Relaxed surfaces of HgIn2Te4 (P-42c)

Miller indices refer to the conventional cell with roughly a = 6.3 Å, c = 12.5 Å. A slab's termination, or an adsorbate's site, needn't be the most stable one. Unless it was free, the lattice is the bulk crystal's, which may come from another functional.

A (100) slab (8 Hg, 16 In and 32 Te atoms), relaxed in r2SCAN+rVV10:
56
Lattice="12.4206 0 0 0 12.5953 0 0 0 26.9353" pbc="T T F"
In 9.315 6.298 6.676
Te 4.853 4.558 8.386
Te 1.357 8.037 8.386
Hg 3.105 0 8.488
Te 1.215 1.863 8.576
Te 11.027 4.593 8.578
Te 7.604 8.002 8.578
Te 4.996 10.732 8.576
Te 8.383 1.032 8.722
Te 10.248 11.564 8.722
In 3.173 3.346 10.175
In 6.162 6.22 10.174
In 0.048 6.376 10.174
In 3.037 9.249 10.175
In 12.26 0.085 10.402
In 6.371 12.51 10.402
Hg 9.476 3.254 10.457
Hg 9.155 9.341 10.457
Te 4.788 1.713 11.869
Te 1.422 10.882 11.869
Te 1.432 4.616 11.954
Te 7.544 4.551 12.014
Te 4.778 7.979 11.954
Te 11.087 8.044 12.014
Te 11.078 1.746 12.278
Te 7.553 10.849 12.278
In 9.315 6.298 13.323
Hg 3.105 0 13.424
Hg 3.105 6.298 13.511
In 9.315 0 13.612
Te 11.078 4.551 14.657
Te 7.553 8.044 14.657
Te 7.544 1.747 14.922
Te 11.087 10.849 14.922
Te 1.432 1.682 14.981
Te 4.778 10.914 14.981
Te 4.788 4.585 15.066
Te 1.422 8.011 15.066
Hg 9.476 3.044 16.478
In 12.26 6.212 16.534
In 6.371 6.383 16.534
Hg 9.155 9.552 16.478
In 6.162 0.078 16.761
In 3.173 2.952 16.76
In 3.037 9.644 16.76
In 0.048 12.517 16.761
Te 8.383 5.266 18.213
Te 10.248 7.329 18.213
Te 11.027 1.704 18.357
Te 1.215 4.434 18.359
Hg 3.105 6.298 18.447
Te 4.996 8.161 18.359
Te 7.604 10.891 18.357
Te 4.853 1.74 18.55
Te 1.357 10.856 18.55
In 9.315 0 20.259

A (100) slab (8 Hg, 16 In and 32 Te atoms), relaxed in r2SCAN+rVV10 with the first 28 atoms held:
56
Lattice="12.4206 0 0 0 12.5953 0 0 0 25.5322" pbc="T T F"
In 0 0 10.319
In 6.21 0 10.319
In 3.105 3.149 10.319
Hg 9.315 3.149 10.319
In 0 6.298 10.319
In 6.21 6.298 10.319
In 3.105 9.446 10.319
Hg 9.315 9.446 10.319
Te 4.826 1.746 12.035
Te 1.384 4.552 12.035
Te 4.826 8.043 12.035
Te 1.384 10.85 12.035
Te 11.037 1.716 12.065
Te 7.594 4.582 12.065
Te 11.037 8.014 12.065
Te 7.594 10.879 12.065
Hg 3.105 0 13.468
In 9.315 0 13.468
Hg 3.105 6.298 13.468
In 9.315 6.298 13.468
Te 1.384 1.746 14.901
Te 7.594 1.716 14.871
Te 4.826 4.552 14.901
Te 11.037 4.582 14.871
Te 1.384 8.043 14.901
Te 7.594 8.014 14.871
Te 4.826 10.85 14.901
Te 11.037 10.879 14.871
In 10.196 1.11 7.302
In 10.195 7.417 7.29
Hg 3.089 0.014 8.318
Hg 3.094 6.313 8.319
Te 1.244 1.925 8.494
Te 4.94 4.409 8.494
Te 10.985 4.693 8.538
Te 1.246 8.22 8.495
Te 4.939 10.709 8.494
Te 10.991 10.989 8.533
Te 7.512 1.717 8.552
Te 7.51 8.018 8.555
Hg 9.309 3.154 16.602
In 0.058 6.218 16.648
In 6.147 6.381 16.647
Hg 9.315 9.449 16.602
In 6.151 0.078 16.65
In 3.105 3.15 16.73
In 3.104 9.45 16.73
In 0.056 12.519 16.65
Te 10.294 1.004 18.282
Te 8.334 5.3 18.279
Te 10.295 7.302 18.279
Te 8.335 11.596 18.283
Te 4.837 1.749 18.378
Te 1.372 4.551 18.379
Te 4.835 8.047 18.38
Te 1.367 10.845 18.378

A (101) slab (4 Hg, 8 In and 16 Te atoms), relaxed in r2SCAN+rVV10 with the first 12 atoms held:
28
Lattice="6.2977 0 0 0 13.926 0 0 0 25.8528" pbc="T T F"
In 0 4.037 10.757
In 3.149 11 10.757
Te 4.582 1.867 11.23
Te 1.746 8.688 11.509
In 0 13.769 12.161
Te 1.716 4.937 12.787
Te 4.552 11.759 13.066
Hg 3.149 2.613 13.566
Hg 0 9.576 13.566
Te 4.552 7.392 14.065
Te 1.716 0.288 14.344
In 0 5.382 14.97
Te 1.676 8.033 7.12
Hg 2.148 5.57 8.062
Te 4.377 10.125 8.332
Te 1.631 3.058 8.726
Hg 0.009 11.832 8.983
In 0 8.096 9.319
Te 1.886 13.445 9.99
Te 4.56 6.126 10.128
Te 1.805 10.426 15.608
In 5.859 1.018 15.902
Te 4.485 3.394 15.969
In 3.083 7.959 16.439
Te 1.547 5.818 17.207
In 5.863 10.655 17.19
Te 4.638 13.104 17.461
Te 4.62 8.747 18.62

A (201) slab (8 Hg, 16 In and 32 Te atoms), relaxed in r2SCAN+rVV10 with the first 27 atoms held:
56
Lattice="6.2977 0 0 0 25.6271 0 0 0 28.6353" pbc="T T F"
Te 1.746 24.999 11.463
Hg 3.149 7.482 11.748
In 0 20.296 11.748
Te 1.746 15.592 12.034
Te 4.552 2.709 12.309
In 0 10.492 12.511
Te 4.582 18.283 12.686
Te 1.716 5.385 13.018
Hg 0 0.689 13.275
In 3.149 13.502 13.275
Te 1.716 21.619 13.531
Te 4.582 8.722 13.864
In 0 16.512 14.038
Te 4.552 24.295 14.241
Te 1.746 11.412 14.515
In 0 6.708 14.801
Hg 3.149 19.522 14.801
Te 1.746 2.005 15.086
Te 4.552 14.749 15.361
In 0 22.532 15.564
Te 4.582 4.695 15.738
Te 1.716 17.425 16.07
Hg 0 12.728 16.327
In 3.149 25.542 16.327
Te 1.716 8.032 16.584
Te 4.582 20.761 16.916
In 0 2.925 17.09
Te 1.585 23.36 7.325
Te 4.377 0.169 8.114
Hg 6.26 2.022 8.436
Hg 2.014 21.158 8.747
Te 1.855 3.791 9.052
In 6.25 23.981 9.467
Te 4.635 6.46 9.617
Te 1.664 18.872 10.036
In 3.072 1.506 10.278
Te 1.726 9.687 10.551
Te 4.553 22.195 10.709
In 6.148 4.717 11.019
Te 4.167 11.954 11.082
Hg 6.147 13.784 11.328
Te 4.467 10.8 17.257
In 5.883 18.433 17.446
Te 1.51 23.681 17.607
Hg 3.313 6.038 17.814
Te 1.785 14.046 18.156
Te 4.451 1.333 18.471
In 0.029 9.222 18.584
Te 2.103 3.59 19.019
In 0.25 5.665 19.356
Te 4.632 17.066 19.419
In 3.105 11.89 19.515
In 5.865 14.638 19.669
Te 4.514 7.421 20.006
Te 1.646 9.863 20.7
Te 4.722 12.993 21.474
